Relaxed surfaces of Ta4IrNi7Te8 (Cm)

Miller indices refer to the conventional cell with roughly a = 18.6 Å, b = 3.6 Å, c = 13.0 Å, beta = 102.5°. A slab's termination, or an adsorbate's site, needn't be the most stable one. Unless it was free, the lattice is the bulk crystal's, which may come from another functional.

A (100) slab (2 Ir, 14 Ni, 8 Ta and 16 Te atoms), relaxed in r2SCAN with the first 16 atoms held:
40
Lattice="3.5678 0 0 0 13.0141 0 0 0 29.3858" pbc="T T F"
Ni 0 1.634 11.323
Ni 0 4.148 11.38
Ni 0 8.096 11.377
Ni 0 10.617 11.427
Te 1.784 2.87 12.673
Te 1.784 9.344 12.7
Te 0 6.124 12.944
Te 0 12.652 12.883
Te 1.784 11.255 16.442
Te 0 1.772 16.535
Te 1.784 4.923 16.502
Te 0 8.111 16.788
Ir 1.784 0.36 18.024
Ni 1.784 2.926 18.002
Ni 1.784 6.858 18.095
Ni 1.784 9.37 18.095
Te 0 9.265 7.448
Te 0 2.939 7.508
Te 1.784 12.788 7.544
Te 1.784 6.115 7.8
Ni 0 0.937 9.005
Ir 0 11.384 9.039
Ni 0 4.868 9.108
Ni 0 7.382 9.103
Ta 1.784 2.906 9.771
Ta 1.784 9.355 9.774
Ta 1.784 12.652 10.591
Ta 1.784 6.12 10.697
Ta 0 4.895 18.767
Ta 0 11.341 18.771
Ta 0 1.626 19.585
Ta 0 8.107 19.693
Ni 1.784 3.624 20.315
Ni 1.784 6.137 20.369
Ni 1.784 10.085 20.371
Ni 1.784 12.606 20.412
Te 0 4.862 21.665
Te 0 11.342 21.69
Te 1.784 1.625 21.873
Te 1.784 8.109 21.94
